Relaxed structures from a DFT study of the aqueous cleavage of the Si-N bond of Si(OH)3-NH2 (a cluster model of silicon nitride) by F⁻; 2 further explicit waters

They can include metastable forms and fragments. Learned potentials proposed many of the starting structures.

The reactants' complex (1 F, 9 H, 1 N, 5 O and 1 Si atoms, charge -1, singlet), relaxed in B3LYP-D4 in a continuum of water:
17
pbc="F F F"
O 0.485 -1.628 0.324
Si 1.301 -0.362 -0.307
O 2.842 -0.856 -0.62
O 1.374 0.911 0.721
N 0.551 0.148 -1.769
F -1.822 -0.992 1.2
O -2.302 0.238 -1.123
O -0.89 1.205 2.17
H -0.441 -1.439 0.678
H 3.366 -1.198 0.121
H 0.56 1.102 1.262
H 0.51 -0.529 -2.532
H 0.844 1.05 -2.146
H -1.362 0.278 -1.416
H -2.236 -0.227 -0.253
H -1.445 1.931 1.848
H -1.334 0.368 1.841

The products' complex (1 F, 9 H, 1 N, 5 O and 1 Si atoms, charge -1, singlet), relaxed in B3LYP-D4 in a continuum of water:
17
pbc="F F F"
O -1.553 -0.793 1.083
Si -1.329 0.76 1.231
O -1.569 1.644 -0.138
O 0.114 1.186 1.924
N -0.143 0.601 -2.213
F -2.395 1.448 2.263
O 2.181 -0.311 0.88
O 0.389 -2.186 0.085
H -0.403 -1.656 0.449
H -1.069 1.287 -0.941
H 0.899 0.676 1.61
H -0.25 1.056 -3.123
H 0.854 0.626 -1.987
H 2.769 -0.7 1.545
H 1.619 -1.064 0.557
H 0.273 -2.191 -0.877
H -0.386 -0.384 -2.346

An intermediate (1 F, 9 H, 1 N, 5 O and 1 Si atoms, charge -1, singlet), relaxed in B3LYP-D4 in a continuum of water:
17
pbc="F F F"
O 0.295 1.653 0.091
Si 0.709 0.144 0.887
O 1.432 0.965 2.18
O 1.729 -0.305 -0.388
N -0.979 -0.335 0.864
F 1.082 -1.396 1.684
O -0.986 1.273 -2.316
O -1.541 -1.451 -1.624
H 1.062 2.219 -0.07
H 1.806 0.358 2.835
H 2.155 -1.159 -0.232
H -1.264 -1.032 1.55
H -1.666 0.416 0.832
H -1.218 0.324 -2.242
H -0.514 1.453 -1.465
H -1.31 -1.117 -0.707
H -0.792 -2.011 -1.88

An intermediate (1 F, 9 H, 1 N, 5 O and 1 Si atoms, charge -1, singlet), relaxed in B3LYP-D4 in a continuum of water:
17
pbc="F F F"
O 2.589 0.035 0.378
Si 1.207 0.555 -0.428
O 0.551 2.057 -0.054
O 0.412 -0.469 -1.432
N 0.231 -0.087 1.16
F 2.144 1.217 -1.714
O -2.71 -0.054 0.657
O -1.652 -1.831 -0.858
H 3.404 0.214 -0.114
H 0.838 2.759 -0.655
H -0.404 -1.043 -1.137
H 0.539 0.401 2.006
H 0.384 -1.086 1.326
H -0.79 0.049 1.081
H -2.955 0.68 0.075
H -2.338 -0.787 0.03
H -1.449 -2.61 -0.321

An intermediate (1 F, 9 H, 1 N, 5 O and 1 Si atoms, charge -1, singlet), relaxed in B3LYP-D4 in a continuum of water:
17
pbc="F F F"
O -0.479 -1.876 0.817
Si -0.115 -0.229 0.961
O 0.661 0.261 2.382
O -0.25 0.76 -0.295
N 1.739 -0.797 0.391
F -1.676 0.089 1.668
O -2.514 1.815 -0.977
O 0.875 0.409 -2.604
H -1.391 -2.073 1.074
H 0.039 0.605 3.039
H 1.73 -1.21 -0.545
H 2.166 -1.482 1.021
H 2.369 0.008 0.349
H -2.354 2.125 -1.88
H -1.631 1.392 -0.688
H 0.394 -0.319 -3.022
H 0.436 0.522 -1.692
